Relaxed surfaces of In4HgZn2Se9 (P1)

Miller indices refer to the conventional cell with roughly a = 7.1 Å, b = 5.7 Å, c = 12.3 Å, alpha = 90.0°, beta = 106.8°, gamma = 114.0°. A slab's termination, or an adsorbate's site, needn't be the most stable one. Unless it was free, the lattice is the bulk crystal's, which may come from another functional.

A (01-1) slab (3 Hg, 12 In, 27 Se and 6 Zn atoms), relaxed in r2SCAN+rVV10 with the first 18 atoms held:
48
Lattice="7.0515 0 0 1.2373 12.204 0 0 0 28.9943" pbc="T T F"
Se 4.614 9.883 11.783
Se 2.565 4.712 12.191
Se 1.501 11.507 12.704
Zn 1.22 6.7 12.752
Se 5.923 6.248 13.133
Hg 5.921 1.537 13.226
Zn 4.719 8.281 13.648
Se 3.369 0.892 13.756
In 2.379 3.24 14.325
Se 2.495 7.777 14.517
In 1.341 10.035 14.836
Se 7.093 2.672 15.317
In 5.942 5.011 15.392
Se 5.888 9.534 15.542
In 4.721 11.865 16.03
Se 3.467 4.734 16.147
Se 2.282 11.474 16.803
Se 7.284 6.303 17.212
Se 4.73 3.004 6.985
Se 3.53 9.683 7.427
Se 1.279 4.705 8.127
Zn 3.712 4.758 8.112
Se 7.044 11.512 8.682
Hg 2.747 11.721 8.664
In 4.82 1.68 9.107
Zn 7.155 6.452 9.197
Se 4.84 6.238 9.623
In 3.757 8.563 9.652
Se 2.521 1.149 10.347
In 1.216 3.377 10.369
Se 1.258 8.035 10.606
In 7.012 10.347 10.973
Se 5.813 3.093 11.101
Se 5.021 0.82 17.737
Zn 6.003 8.321 17.766
Se 3.602 7.962 18.089
Hg 3.789 3.084 18.191
Se 1.142 2.646 18.689
Zn 2.335 9.946 18.75
In 7.097 4.935 19.427
Se 7.16 9.382 19.592
In 5.906 11.622 19.925
In 3.302 6.338 19.975
Se 4.778 4.284 20.396
In 0.778 0.966 20.531
Se 3.47 11.063 20.686
Se 1.243 6.093 21.365
Se 5.696 0.841 21.813

A (01-1) slab (6 Hg, 24 In, 54 Se and 12 Zn atoms), relaxed in r2SCAN+rVV10 with the first 40 atoms held:
96
Lattice="12.2666 0 0 -1.4226 14.0311 0 0 0 29.4025" pbc="T T F"
In 8.163 5.57 11.417
In 7.452 12.586 11.417
Se 0.942 6.098 11.535
Se 0.23 13.114 11.535
Se 8.239 0.942 12.191
Se 7.528 7.958 12.191
Se 2.888 2.459 12.599
Se 2.177 9.475 12.599
Se 9.541 4.203 13.112
Se 8.829 11.218 13.112
Zn 4.731 3.997 13.16
Zn 4.019 11.013 13.16
Se 4.044 6.288 13.542
Se 3.333 13.304 13.542
Hg 11.622 5.815 13.635
Hg 10.911 12.83 13.635
Zn 6.656 0.675 14.056
Zn 5.944 7.691 14.056
Se 11.435 1.273 14.164
Se 10.724 8.289 14.164
In 1.405 2.496 14.733
In 0.693 9.511 14.733
Se 5.93 2.838 14.925
Se 5.219 9.853 14.925
In 8.06 4.214 15.245
In 7.349 11.229 15.245
Se 0.603 4.764 15.725
Se -0.108 11.779 15.725
In 2.814 6.144 15.801
In 2.103 13.16 15.801
Se 7.309 6.655 15.95
Se 6.598 13.67 15.95
In 10.222 1.035 16.438
In 9.511 8.05 16.438
Se 3 1.563 16.555
Se 2.289 8.579 16.555
Se 9.587 3.422 17.212
Se 8.875 10.438 17.212
Se 4.236 4.939 17.62
Se 3.524 11.955 17.62
Se 1.403 0.205 7.398
Se 0.684 7.209 7.4
Se 5.773 13.388 7.499
Se 7.485 1.667 7.898
Se 7.253 9.026 7.879
Zn 2.325 8.501 8.439
Se 2.676 3.77 8.53
Se 2.241 10.918 8.475
Zn 3.037 1.359 8.578
Hg 9.677 2.69 9.123
Se 9.403 5.487 9.137
Hg 9.232 9.943 9.106
Zn 4.089 12.486 9.063
Se 8.75 12.693 9.18
In -0.598 6.871 9.527
In -1.269 13.897 9.543
Zn 4.221 5.208 9.563
Se 3.893 7.485 9.983
In 6.107 8.799 10.1
Se 4.425 0.307 10.221
In 6.535 1.669 10.35
Se 11.041 9.186 10.715
In 0.889 10.759 10.687
Se 11.581 2.086 10.769
In 1.375 3.663 10.795
Se 5.958 4.177 10.962
Se 5.269 11.198 10.977
Se 10.901 6.628 18.04
Zn 6.102 6.421 18.163
Zn 5.435 13.383 18.197
Se 10.117 13.674 18.158
Se 6.229 1.702 18.493
Se 5.522 8.77 18.539
Hg 1.366 1.158 18.61
Hg 0.698 8.143 18.612
Se -0.024 10.708 19.071
Zn 8.062 3.161 19.169
Se 0.666 3.69 19.24
Zn 7.413 10.182 19.192
In 2.856 4.972 19.838
In 2.14 12.034 19.826
Se 7.263 5.348 19.976
Se 6.64 12.355 20.02
In 9.476 6.661 20.238
In 4.587 1.883 20.381
In 3.856 8.934 20.406
In 8.709 13.912 20.36
Se 2.676 0.231 20.806
In 10.972 4.285 20.817
Se 1.974 7.225 20.805
In 10.546 10.844 20.929
Se 9.32 2.241 21.107
Se 8.724 9.031 21.081
Se 4.198 3.932 21.754
Se 3.373 10.946 21.79
Se 10.173 12.921 22.246

A (100) slab (2 Hg, 8 In, 18 Se and 4 Zn atoms), relaxed in r2SCAN+rVV10 with the first 10 atoms held:
32
Lattice="5.7599 0 0 0.0356 12.2464 0 0 0 24.8729" pbc="T T F"
Hg 2.925 1.992 11.434
In 2.806 6.214 11.41
Se 1.436 8.373 11.391
Se 1.623 11.954 11.42
Se 1.288 4.114 11.577
Zn 5.678 8.217 13.295
Se 4.537 6.037 13.359
Se 4.18 10.114 13.36
Se 4.587 2.194 13.49
In 0.04 12.113 13.479
Se 1.559 4.074 7.088
Se 1.495 0.09 7.199
Se 1.315 8.107 7.233
Zn 2.478 6.085 7.74
In 2.583 10.208 7.929
Se 4.194 2.066 9.062
In 0.214 3.951 9.201
In 0.06 0.085 9.328
Se 4.365 6.18 9.275
Zn 0.086 8.17 9.376
Se 4.408 10.13 9.67
Se 1.513 4.05 15.026
Se 1.507 8.28 15.302
In 3.006 6.1 15.482
Zn 3.089 10.369 15.53
In 3.012 1.886 15.563
Se 1.396 12.142 15.701
Hg 5.679 3.515 16.884
In 5.336 8.377 17.061
Se 4.262 10.502 17.609
Se 4.371 6.105 17.659
Se 3.942 2.125 17.929

A (1-10) slab (2 Hg, 8 In, 18 Se and 4 Zn atoms), relaxed in r2SCAN+rVV10 with the first 13 atoms held:
32
Lattice="7.0722 0 0 -3.5013 11.7353 0 0 0 25.0857" pbc="T T F"
Se 0.135 8.523 10.541
Se 1.247 4.41 10.743
Se 2.369 1.007 10.89
In 1.212 6.648 11.978
Hg 0.079 10.716 12.087
Se 4.575 3.578 12.376
Se 3.56 7.529 12.71
Se 2.6 11.253 12.708
In 5.913 1.886 13.784
Zn 4.594 5.559 13.762
Se 1.319 2.617 14.109
Se -0.072 6.253 14.262
Se -1.393 10.224 14.278
Se 2.29 3.025 7.124
In 3.57 1.656 8.733
Zn 2.657 4.648 8.814
Se 6.093 1.925 8.879
Se 4.806 5.671 8.906
Se 3.507 9.594 8.896
Zn -1.137 4.007 10.314
In 4.683 7.843 10.323
In -3.481 11.69 10.298
Zn 1.544 4.731 15.11
In 2.359 0.685 15.666
In 0.007 8.566 15.716
Se 4.644 1.931 16.087
Se 3.616 5.248 16.056
Se 2.306 9.604 16.078
In 3.806 7.724 16.703
Hg 6.436 0.626 17.222
Se -1.08 7.869 17.909
Se 1.616 0.263 18.082
